Relaxed structures: Im-3m Ta(110) on I-42d CuGaSe2(101)

9 cells of Ta(110) on 2 of CuGaSe2(101), with [1-13] along [010]; the film is strained by +3.2% and −2.8% in the plane and −0.4% along its normal. The learned potential PET-MAD placed the film on the substrate, for up to three pairs of terminations. DFT then relaxed up to 6 Å on each side of the interface, with the rest of the substrate held and the rest of the film rigid, and the same atoms of each slab alone.

The interface (Cu20Ga20Se40Ta45), relaxed in r2SCAN+rVV10:
125
Lattice="5.5943 0 0 0 12.3769 0 0 0 48" pbc="T T F"
Se 3.815 1.667 6.644
Se 1.018 7.855 6.644
Cu 5.514 0.382 7.334
Cu 2.717 6.571 7.334
Cu 5.272 2.949 7.929
Cu 2.475 9.137 7.929
Se 4.3 5.226 8.226
Se 1.503 11.415 8.226
Ga 2.882 1.01 8.735
Ga 0.085 7.199 8.735
Se 1.42 2.841 9.48
Se 4.217 9.029 9.48
Ga 2.802 4.752 10.077
Ga 0.004 10.941 10.077
Se 4.192 0.419 10.715
Se 1.395 6.607 10.715
Cu 5.589 2.265 11.319
Cu 2.792 8.454 11.319
Se 4.217 4.126 11.942
Se 1.42 10.314 11.942
Cu 0 5.989 12.566
Cu 2.797 12.177 12.566
Se 1.399 1.654 13.17
Se 4.196 7.842 13.17
Ga 2.797 3.527 13.813
Ga 0 9.715 13.813
Se 1.377 5.39 14.437
Se 4.174 11.579 14.437
Ga 0 1.065 15.061
Ga 2.797 7.253 15.061
Se 4.196 2.938 15.704
Se 1.399 9.126 15.704
Cu 0 4.791 16.308
Cu 2.797 10.98 16.308
Se 1.42 0.466 16.932
Se 4.217 6.654 16.932
Cu 2.797 2.329 17.556
Cu 0 8.518 17.556
Se 1.399 4.183 18.16
Se 4.196 10.371 18.16
Ga 2.797 6.055 18.804
Ga 0 12.244 18.804
Se 4.174 1.73 19.427
Se 1.377 7.919 19.427
Ga 0 3.593 20.051
Ga 2.797 9.782 20.051
Se 4.196 5.466 20.694
Se 1.399 11.655 20.694
Cu 2.797 1.131 21.299
Cu 0 7.32 21.299
Se 1.42 2.994 21.922
Se 4.217 9.183 21.922
Cu 2.797 4.858 22.546
Cu 0 11.046 22.546
Se 4.196 0.523 23.151
Se 1.399 6.711 23.151
Ga 0 2.396 23.794
Ga 2.797 8.584 23.794
Se 4.174 4.259 24.418
Se 1.377 10.447 24.418
Ga 0 6.122 25.041
Ga 2.797 12.31 25.041
Se 1.279 1.686 25.733
Se 4.2 7.986 25.706
Cu 2.612 3.566 26.104
Cu 5.585 9.858 26.319
Se 1.421 5.478 26.859
Se 4.167 11.722 26.99
Cu 5.494 1.257 27.736
Cu 3.039 7.142 27.721
Se 4.066 3.184 27.927
Se 1.44 9.008 28.047
Ga 4.978 5.622 28.279
Ga 2.525 11.037 28.71
Se 1.289 0.548 29.739
Ga 0.096 7.796 29.84
Ga 3.314 2.529 30.079
Se 2.851 6.452 30.295
Se 4.403 10.299 30.331
Se 0.193 4.466 30.465
Ta 3.573 8.192 32.143
Ta 5.481 12.242 32.057
Ta 2.376 1.269 32.187
Ta 1.083 6.763 32.182
Ta 4.91 2.605 32.257
Ta 1.87 3.95 32.269
Ta 4.205 5.412 32.264
Ta 0.526 9.476 32.26
Ta 2.871 10.912 32.306
Ta 3.933 0.544 34.49
Ta 0.834 1.925 34.548
Ta 5.15 7.455 34.509
Ta 2.061 8.834 34.534
Ta 4.529 10.196 34.518
Ta 1.398 11.581 34.545
Ta 3.335 3.294 34.563
Ta 0.21 4.679 34.557
Ta 2.67 6.073 34.553
Ta 2.367 1.242 36.84
Ta 4.853 2.618 36.84
Ta 1.745 3.993 36.84
Ta 4.232 5.368 36.84
Ta 1.124 6.743 36.84
Ta 3.61 8.119 36.84
Ta 0.502 9.494 36.84
Ta 2.989 10.869 36.84
Ta 5.475 12.244 36.84
Ta 3.92 0.554 39.194
Ta 0.812 1.929 39.194
Ta 3.299 3.304 39.194
Ta 0.191 4.679 39.194
Ta 2.677 6.055 39.194
Ta 5.163 7.43 39.194
Ta 2.055 8.805 39.194
Ta 4.542 10.18 39.194
Ta 1.434 11.555 39.194
Ta 2.365 1.245 41.382
Ta 4.851 2.62 41.382
Ta 1.743 3.996 41.382
Ta 4.229 5.371 41.382
Ta 1.121 6.746 41.382
Ta 3.608 8.121 41.382
Ta 0.5 9.497 41.382
Ta 2.986 10.872 41.382
Ta 5.472 12.247 41.382

The strained slab of Im-3m Ta(110) alone (Ta45), relaxed in r2SCAN+rVV10:
45
Lattice="5.5943 0 0 0 12.3769 0 0 0 22.4" pbc="T T F"
Ta 2.376 1.213 6.641
Ta 4.861 2.589 6.641
Ta 1.754 3.964 6.641
Ta 4.24 5.339 6.641
Ta 1.131 6.715 6.641
Ta 3.618 8.09 6.641
Ta 0.51 9.465 6.641
Ta 2.997 10.84 6.641
Ta 5.483 12.216 6.641
Ta 3.929 0.525 8.871
Ta 0.821 1.901 8.87
Ta 3.307 3.276 8.87
Ta 0.199 4.651 8.87
Ta 2.686 6.026 8.87
Ta 5.172 7.401 8.87
Ta 2.064 8.777 8.87
Ta 4.55 10.152 8.87
Ta 1.442 11.527 8.87
Ta 2.375 1.211 11.2
Ta 4.861 2.586 11.2
Ta 1.753 3.962 11.2
Ta 4.239 5.337 11.2
Ta 1.131 6.712 11.2
Ta 3.618 8.087 11.2
Ta 0.51 9.463 11.2
Ta 2.996 10.838 11.2
Ta 5.483 12.213 11.2
Ta 3.928 0.522 13.554
Ta 0.82 1.898 13.554
Ta 3.306 3.273 13.554
Ta 0.198 4.648 13.554
Ta 2.685 6.023 13.554
Ta 5.171 7.398 13.554
Ta 2.063 8.774 13.554
Ta 4.549 10.149 13.554
Ta 1.442 11.524 13.554
Ta 2.372 1.214 15.742
Ta 4.859 2.589 15.742
Ta 1.751 3.964 15.742
Ta 4.237 5.34 15.742
Ta 1.129 6.715 15.742
Ta 3.615 8.09 15.742
Ta 0.507 9.465 15.742
Ta 2.994 10.841 15.742
Ta 5.48 12.216 15.742

The interface (Cu20Ga20Se40Ta45), relaxed in r2SCAN+rVV10:
125
Lattice="5.5943 0 0 0 12.3769 0 0 0 48" pbc="T T F"
Se 4.212 5.305 6.661
Se 1.415 11.493 6.661
Se 1.314 2.914 7.673
Se 4.111 9.103 7.673
Ga 2.404 0.838 7.85
Ga 5.201 7.027 7.85
Ga 2.785 4.657 8.446
Ga 5.582 10.845 8.446
Se 4.281 0.423 9.225
Se 1.484 6.612 9.225
Cu 0.112 2.336 9.666
Cu 2.91 8.524 9.666
Se 4.198 4.105 10.363
Se 1.401 10.294 10.363
Cu 5.562 5.978 10.979
Cu 2.765 12.167 10.979
Se 1.393 1.666 11.597
Se 4.191 7.855 11.597
Ga 2.797 3.527 12.238
Ga 0 9.715 12.238
Se 1.377 5.39 12.862
Se 4.174 11.579 12.862
Ga 0 1.065 13.486
Ga 2.797 7.253 13.486
Se 4.196 2.938 14.129
Se 1.399 9.126 14.129
Cu 0 4.791 14.733
Cu 2.797 10.98 14.733
Se 1.42 0.466 15.357
Se 4.217 6.654 15.357
Cu 2.797 2.329 15.981
Cu 0 8.518 15.981
Se 1.399 4.183 16.585
Se 4.196 10.371 16.585
Ga 2.797 6.055 17.228
Ga 0 12.244 17.228
Se 4.174 1.73 17.852
Se 1.377 7.919 17.852
Ga 0 3.593 18.476
Ga 2.797 9.782 18.476
Se 4.196 5.466 19.119
Se 1.399 11.655 19.119
Cu 2.797 1.131 19.723
Cu 0 7.32 19.723
Se 1.42 2.994 20.347
Se 4.217 9.183 20.347
Cu 2.797 4.858 20.971
Cu 0 11.046 20.971
Se 4.196 0.523 21.575
Se 1.399 6.711 21.575
Ga 0 2.396 22.218
Ga 2.797 8.584 22.218
Se 4.174 4.259 22.842
Se 1.377 10.447 22.842
Ga 0 6.122 23.466
Ga 2.797 12.31 23.466
Se 1.399 1.806 24.109
Se 4.196 7.995 24.109
Cu 2.797 3.66 24.714
Cu 0 9.848 24.714
Se 1.42 5.523 25.337
Se 4.217 11.711 25.337
Cu 2.748 7.356 25.832
Cu 0.02 1.226 26.027
Se 1.45 9.221 26.465
Se 4.273 3.147 26.564
Ga 2.762 11.145 27.129
Ga 0.219 4.928 27.648
Se 3.885 6.834 27.84
Se 1.514 0.608 27.959
Ga 5.367 8.662 28.068
Ga 3.236 2.268 28.513
Se 4.574 10.803 28.759
Cu 5.437 5.441 30.104
Cu 3.057 6.762 30.123
Cu 1.121 11.602 30.121
Se 5.06 1.8 30.212
Se 2.35 3.908 30.266
Se 0.701 7.958 30.295
Cu 3.222 9.76 30.303
Ta 0.644 3.275 32.107
Ta 5.202 10.151 32.137
Ta 3.191 1.916 32.158
Ta 3.893 4.72 32.197
Ta 1.416 6.011 32.177
Ta 4.525 7.412 32.202
Ta 0.148 0.459 32.289
Ta 2.097 8.78 32.305
Ta 2.679 11.524 32.291
Ta 1.71 1.235 34.499
Ta 4.787 2.597 34.491
Ta 2.318 3.965 34.501
Ta 5.471 5.334 34.521
Ta 2.977 6.713 34.529
Ta 0.478 8.089 34.534
Ta 3.619 9.495 34.542
Ta 1.092 10.846 34.51
Ta 4.203 12.235 34.549
Ta 0.163 0.538 36.826
Ta 3.271 1.914 36.826
Ta 0.784 3.289 36.826
Ta 3.892 4.664 36.826
Ta 1.406 6.039 36.826
Ta 4.514 7.415 36.826
Ta 2.027 8.79 36.826
Ta 5.135 10.165 36.826
Ta 2.649 11.54 36.826
Ta 1.716 1.227 39.179
Ta 4.824 2.603 39.179
Ta 2.337 3.978 39.179
Ta 5.445 5.353 39.179
Ta 2.959 6.728 39.179
Ta 0.473 8.103 39.179
Ta 3.581 9.479 39.179
Ta 1.094 10.854 39.179
Ta 4.202 12.229 39.179
Ta 0.16 0.536 41.368
Ta 3.268 1.911 41.368
Ta 0.782 3.286 41.368
Ta 3.89 4.661 41.368
Ta 1.403 6.037 41.368
Ta 4.511 7.412 41.368
Ta 2.025 8.787 41.368
Ta 5.133 10.162 41.368
Ta 2.646 11.537 41.368
